Relaxed point defects in Zn2TeSe (P-4m2)

Each is one defect in a periodic cell, named by the atoms that it adds and removes. Nearby atoms may have rearranged, and its site needn't be the most stable one. Unless it was free, the lattice is the bulk crystal's, which may come from another functional.

Au in place of one Zn atom (AuSe12Te12Zn23, charge +1, atomic moments summing to 1.4 μB), loosely relaxed in r2SCAN+rVV10:
48
Lattice="-4.1522 -8.3044 -5.8471 4.1522 -8.3044 5.8471 -8.3044 4.1522 5.8471" pbc="T T T"
Se -6.404 -6.232 -2.911
Zn -2.086 -12.458 -1.572
Zn -6.232 -8.331 -1.59
Zn -2.064 -8.313 -1.57
Zn -6.232 -4.131 -1.59
Zn -2.069 -4.14 -1.572
Te -4.158 -8.294 -0.031
Te -8.303 -4.156 -0.009
Te -4.157 -4.167 -0.029
Zn -4.157 -10.37 1.544
Zn -4.135 -2.088 1.544
Zn -0.022 -10.38 1.621
Zn -8.298 -6.234 1.564
Zn -4.153 -6.236 1.557
Zn -0.002 -6.24 1.586
Zn -8.207 -2.073 1.552
Zn 0.009 -2.095 1.6
Au -0.02 -14.533 1.735
Se -6.228 -10.371 2.905
Se -2.101 -10.365 2.922
Se 2.069 -10.379 2.929
Se -10.364 -6.225 2.92
Se -6.226 -6.232 2.915
Se -2.077 -6.226 2.909
Se -10.229 -2.077 2.938
Se -6.177 -2.081 2.921
Se -2.07 -2.091 2.906
Zn -6.217 -12.428 4.267
Zn -6.202 -8.309 4.261
Zn -2.075 -8.286 4.273
Zn 2.062 -8.289 4.276
Zn -6.202 -4.157 4.264
Zn -2.065 -4.162 4.273
Zn -6.208 0 4.257
Te -8.298 -8.277 5.833
Te -4.147 -8.303 5.845
Te -0.01 -8.306 5.844
Te -8.286 -4.17 5.842
Te -4.142 -4.152 5.841
Te -0.004 -4.154 5.847
Te -8.286 -0.007 5.833
Te -4.149 0.001 5.839
Te -8.305 4.132 5.834
Zn -4.183 -6.226 7.405
Zn -0.128 -6.231 7.401
Zn -4.158 -2.082 7.413
Se -2.145 -6.217 8.789
Se -6.223 -2.071 8.765

Au in place of one Zn atom (AuSe12Te12Zn23, charge -1), loosely relaxed in r2SCAN+rVV10:
48
Lattice="-4.1522 -8.3044 -5.8471 4.1522 -8.3044 5.8471 -8.3044 4.1522 5.8471" pbc="T T T"
Se -2.079 -10.323 -2.918
Se -6.374 -6.223 -2.839
Zn -2.062 -12.404 -1.575
Zn -6.266 -4.155 -1.556
Zn -2.043 -4.133 -1.551
Zn -6.252 -8.282 -1.546
Zn -2.043 -8.254 -1.545
Te -4.149 -12.449 0.002
Te -8.317 -8.302 0.043
Te -4.15 -8.291 -0.002
Te -8.333 -4.114 0.022
Te -4.155 -4.132 -0.015
Te 0.014 -4.126 0.044
Zn -0.011 -10.402 1.537
Zn -4.165 -10.368 1.57
Zn -8.313 -6.198 1.579
Zn -4.146 -6.208 1.553
Zn 0.011 -6.215 1.586
Zn -4.127 -2.062 1.564
Zn -8.283 -2.045 1.604
Zn 0.009 -2.012 1.56
Au -0.014 -14.511 1.667
Se -6.231 -10.367 2.926
Se -2.08 -10.381 2.917
Se 2.059 -10.392 2.905
Se -6.213 -6.19 2.907
Se -2.075 -6.222 2.926
Se 2.069 -6.215 2.947
Se -6.186 -2.056 2.93
Se -2.066 -2.056 2.934
Se -10.256 -2.043 3.007
Zn -6.25 -12.466 4.271
Zn -6.244 -8.267 4.269
Zn -2.067 -8.311 4.278
Zn 2.093 -8.323 4.266
Zn -6.223 -4.129 4.28
Zn -2.063 -4.137 4.275
Zn -6.229 0.008 4.298
Te -8.307 -8.258 5.786
Te -4.153 -8.298 5.831
Te 0.009 -8.29 5.84
Te -8.28 -4.135 5.878
Te -4.144 -4.144 5.853
Zn -4.174 -6.239 7.414
Zn -0.038 -6.224 7.431
Zn -4.172 -2.079 7.443
Se -2.108 -6.244 8.767
Te -4.16 -4.162 11.644

Au in place of one Zn atom (AuSe12Te12Zn23, atomic moments summing to 0.7 μB), loosely relaxed in r2SCAN+rVV10:
48
Lattice="-4.1522 -8.3044 -5.8471 4.1522 -8.3044 5.8471 -8.3044 4.1522 5.8471" pbc="T T T"
Se -2.078 -10.35 -2.922
Se -6.365 -6.235 -2.851
Zn -2.089 -12.444 -1.601
Zn -2.056 -8.284 -1.551
Zn -6.257 -8.299 -1.539
Zn -6.264 -4.163 -1.55
Zn -2.062 -4.155 -1.545
Te -4.154 -8.299 -0.011
Te -4.161 -4.15 -0.012
Te -8.325 -4.135 0.024
Te 0.012 -4.118 0.028
Zn -4.143 -10.383 1.546
Au -0.017 -14.534 1.629
Zn -0.013 -10.434 1.581
Zn -8.316 -6.226 1.568
Zn -4.144 -6.226 1.553
Zn -0.006 -6.234 1.573
Zn -8.276 -2.059 1.595
Zn -4.136 -2.079 1.559
Zn 0.001 -2.011 1.591
Se -6.218 -10.382 2.891
Se -2.079 -10.4 2.919
Se 2.067 -10.412 2.911
Se -6.22 -6.214 2.897
Se -2.074 -6.234 2.918
Se 2.068 -6.233 2.912
Se -6.194 -2.069 2.927
Se -2.072 -2.061 2.928
Se -10.262 -2.065 2.994
Zn -6.199 -12.454 4.24
Zn -6.191 -8.298 4.23
Zn 2.047 -8.322 4.242
Zn -2.063 -8.317 4.269
Zn -6.209 -4.15 4.262
Zn -2.057 -4.151 4.268
Zn -6.226 0.001 4.282
Te -8.29 -8.3 5.751
Te -4.144 -8.311 5.831
Te -0.001 -8.305 5.843
Te -4.141 -4.161 5.838
Te 0.006 -4.162 5.839
Te -8.279 -4.181 5.858
Te -4.173 -0.011 5.874
Zn -4.173 -6.245 7.403
Zn -0.044 -6.231 7.426
Zn -4.163 -2.093 7.417
Se -2.113 -6.244 8.766
Te -4.155 -4.154 11.596
